Relaxed structures from a DFT study of these cases:
- tetrakis(ethylmethylamido)hafnium adsorbed on a full inhibitor layer of acetylacetone (enol) (bound by Hacac + OH* → C5H7O2* + H2O; 3.3 per nm²) on amorphous HfO2 with 6.7 OH per nm²
- the reaction Hf(NEtMe)4 → HfC12H32N4(H)* (in which the surface's O-H bond parts, with what it took from the surface in brackets; Hf(NEtMe)4 = tetrakis(ethylmethylamido)hafnium) at a full inhibitor layer of acetylacetone (enol) (bound by Hacac + OH* → C5H7O2* + H2O; 3.3 per nm²) on amorphous HfO2 with 6.7 OH per nm²
- the reaction O-H* + Hf(NEtMe)4 → O-Hf(NEtMe)3* + HNEtMe (Hf(NEtMe)4 = tetrakis(ethylmethylamido)hafnium) at a full inhibitor layer of acetylacetone (enol) (bound by Hacac + OH* → C5H7O2* + H2O; 3.3 per nm²) on amorphous HfO2 with 6.7 OH per nm²
- the reaction [C5H7O2]* + Hf(NEtMe)4 → NEtMe* + [C5H7O2]Hf(NEtMe)3* (Hf(NEtMe)4 = tetrakis(ethylmethylamido)hafnium) at a full inhibitor layer of acetylacetone (enol) (bound by Hacac + OH* → C5H7O2* + H2O; 3.3 per nm²) on amorphous HfO2 with 6.7 OH per nm²
- tetrakis(ethylmethylamido)hafnium adsorbed on a full inhibitor layer of acetylacetone (enol) (bound by Hacac + OH* → C5H7O2* + H2O; 3.3 per nm²), less one molecule per cell, on amorphous HfO2 with 6.7 OH per nm²
- the reaction Hf(NEtMe)4 → HfC12H32N4(H)* (in which the surface's O-H bond parts, with what it took from the surface in brackets; Hf(NEtMe)4 = tetrakis(ethylmethylamido)hafnium) at a full inhibitor layer of acetylacetone (enol) (bound by Hacac + OH* → C5H7O2* + H2O; 3.3 per nm²), less one molecule per cell, on amorphous HfO2 with 6.7 OH per nm²
- the reaction O-H* + Hf(NEtMe)4 → O-Hf(NEtMe)3* + HNEtMe (Hf(NEtMe)4 = tetrakis(ethylmethylamido)hafnium) at a full inhibitor layer of acetylacetone (enol) (bound by Hacac + OH* → C5H7O2* + H2O; 3.3 per nm²), less one molecule per cell, on amorphous HfO2 with 6.7 OH per nm²
- the reaction [C5H7O2]* + Hf(NEtMe)4 → NEtMe* + [C5H7O2]Hf(NEtMe)3* (Hf(NEtMe)4 = tetrakis(ethylmethylamido)hafnium) at a full inhibitor layer of acetylacetone (enol) (bound by Hacac + OH* → C5H7O2* + H2O; 3.3 per nm²), less one molecule per cell, on amorphous HfO2 with 6.7 OH per nm²

They can include metastable forms and reference structures, such as a clean host or a free molecule. Learned potentials proposed many of the starting structures, and made any amorphous part.

A slab (C27H64Hf29N4O66), relaxed in r2SCAN+rVV10 with the first 49 atoms held:
190
Lattice="11.0452 0 0 -0.3012 10.8186 0 0 0 35" pbc="T T F"
H 3.936 6.808 6
O 4.147 7.473 6.655
H 0.503 1.544 7.021
H 2.618 3.776 7.005
O 1.034 0.885 7.479
O 1.971 3.436 7.627
H 6.892 8.544 7.691
O 1.544 9.102 7.869
O 9.528 8.735 8.066
Hf 3.057 7.979 8.209
H 4.377 10.627 8.22
O 2.018 6.307 8.3
O 4.565 9.685 8.311
O 6.901 8.257 8.61
Hf -0.088 9.996 8.559
O 10.165 4.413 8.75
Hf 2.333 1.742 8.914
O 4.261 1.958 8.916
Hf 1.026 4.792 8.981
H 6.879 6.044 8.958
O 9.872 0.572 9.287
O 6.962 5.309 9.578
O 7.571 2.533 9.751
Hf 8.725 8.243 9.782
O 1.72 0.124 9.932
Hf 5.617 9.168 10.042
O 1.548 3.061 10.13
Hf 8.717 4.309 10.109
O 3.958 7.954 10.117
Hf 5.618 2.347 10.356
O 9.403 6.454 10.389
O 10.53 9.066 10.431
O 5.564 0.263 10.567
Hf 8.797 1.012 10.78
O 7.66 9.826 10.836
O 0.983 5.385 10.872
O 5.046 4.194 10.951
O 6.887 7.56 10.973
O 9.74 2.813 11.216
Hf 6.206 5.764 11.69
O 1.466 8.172 11.661
Hf 0.733 10.249 11.7
Hf -0.152 6.857 11.828
Hf 0.517 3.438 11.92
O 7.726 4.499 11.956
O 4.279 2.079 12.061
O 6.846 1.814 12.203
Hf 3.387 7.977 12.179
O 5.192 9.052 12.168
O 9.998 0.173 12.244
O 1.014 1.503 12.367
O 4.178 6.157 12.351
O 10.28 5.042 12.603
O 2.804 10.217 12.612
Hf 5.147 0.322 12.682
Hf 4.003 3.966 12.815
O 9.416 8.115 12.769
Hf 7.361 8.675 12.751
O 2.006 4.079 13.196
O 6.816 6.852 13.501
O 6.653 10.423 13.514
Hf 7.41 3.186 13.58
O 5.778 4.335 13.589
O 0.46 9.914 13.712
O 0.404 6.892 13.883
Hf 10.775 1.082 13.976
O 8.847 1.771 14.197
O -0.066 3.148 14.275
O 3.066 8.148 14.262
O 3.784 2.798 14.556
Hf 10.275 5.129 14.574
O 4.43 0.226 14.667
Hf 10.136 8.623 14.695
Hf 2.267 10.154 14.706
O 8.287 4.754 14.833
O 7.959 8.715 14.821
Hf 7.9 0.177 15.135
O 1.593 1.183 15.098
O 6.535 1.848 15.099
O 3.304 5.37 15.121
Hf 1.887 3.303 15.191
Hf 1.878 6.875 15.32
H 5.006 6.94 15.333
Hf 7.542 6.675 15.437
O 9.628 10.537 15.357
O 9.592 6.847 15.615
O 0.847 5.095 15.789
O 0.994 8.674 15.84
Hf 4.75 1.826 15.995
O 5.526 6.611 16.087
H 9.21 2.28 16.279
H 6.591 3.962 16.52
O 5.652 3.752 16.594
Hf 4.144 5.058 16.847
O 3.181 3.299 16.929
O 6.772 10.563 16.904
O 3.434 0.058 16.95
H 6.941 9.619 17.068
H 10.096 4.374 17.289
O 7.563 5.395 17.339
O 2.746 6.684 17.268
O 7.786 8.029 17.271
C 9.18 2.418 17.361
N 0.56 2.937 17.386
H 0.452 0.836 17.451
H 8.188 2.789 17.608
H 1.454 9.078 17.678
H 9.305 1.448 17.846
C 10.263 3.398 17.753
H 1.221 3.617 17.752
H 1.962 1.564 18.008
C 0.882 1.665 18.017
H 2.641 7.307 17.987
O 5.458 1.625 18.072
C 3.076 10.42 18.15
C 8.388 7.892 18.375
H 10.148 9.038 18.451
C 1.897 9.582 18.542
H 8.688 10.008 18.519
C 7.809 5.539 18.569
H 10.24 3.572 18.845
C 9.143 9.087 18.886
H 1.135 10.255 18.945
C 5.407 0.747 18.968
H 6.717 3.756 19.037
O 4.499 5.401 19.016
H 0.519 1.616 19.056
C 8.378 6.701 19.103
C 4.033 10.676 19.128
H 0.019 6.239 19.231
H 5.375 7.949 19.236
H 2.158 8.889 19.344
H 6.976 10.769 19.378
C 7.471 4.396 19.495
H 8.363 3.793 19.686
C 4.171 6.307 19.827
C 6.589 0.632 19.885
O 1.879 4.343 19.929
H 7.096 1.591 19.983
H 9.235 9.096 19.974
H 3.967 10.113 20.049
H 8.713 6.704 20.132
C 5.183 7.364 20.144
C 1.776 5.619 20.193
C 0.394 6.164 20.261
H 9.895 1.134 20.394
C 2.865 6.46 20.356
H 6.133 6.897 20.405
H 7.113 4.769 20.457
H 4.752 3.595 20.593
H 0.356 7.159 20.704
H 10.766 5.488 20.791
H 2.652 7.418 20.813
H 6.333 0.216 20.86
H 4.859 8.034 20.94
H 10.058 2.764 21.009
H 0.171 10.26 21.067
C 10.18 1.706 21.292
H 5.72 2.443 21.499
Hf 1.821 3.046 21.513
N 0.538 1.479 21.613
C 4.903 3.163 21.584
C 0.849 0.087 21.874
H 1.63 10.763 21.923
N 3.681 2.546 22.057
H 8.203 1.713 22.165
H 5.239 3.965 22.265
C 9.21 1.379 22.424
H 3.959 10.725 22.535
H 9.162 0.303 22.602
H 0.116 10.545 22.817
H 10.27 4 22.856
N 1.28 4.309 23.003
H 5.677 0.815 23.066
H 3.232 5.072 23.169
C 4.635 0.592 23.298
C 3.794 1.864 23.338
H 9.511 1.865 23.353
C -0.063 4.489 23.528
H 10.727 5.562 23.517
H 1.961 6.206 23.633
H 2.781 1.61 23.687
C 2.262 5.149 23.666
H 4.209 2.551 24.094
H 4.611 0.087 24.266
H 2.409 4.877 24.719
C 10.789 3.935 24.937
H 0.006 2.876 24.961
H 9.749 4.043 25.255
H 0.367 4.458 25.663
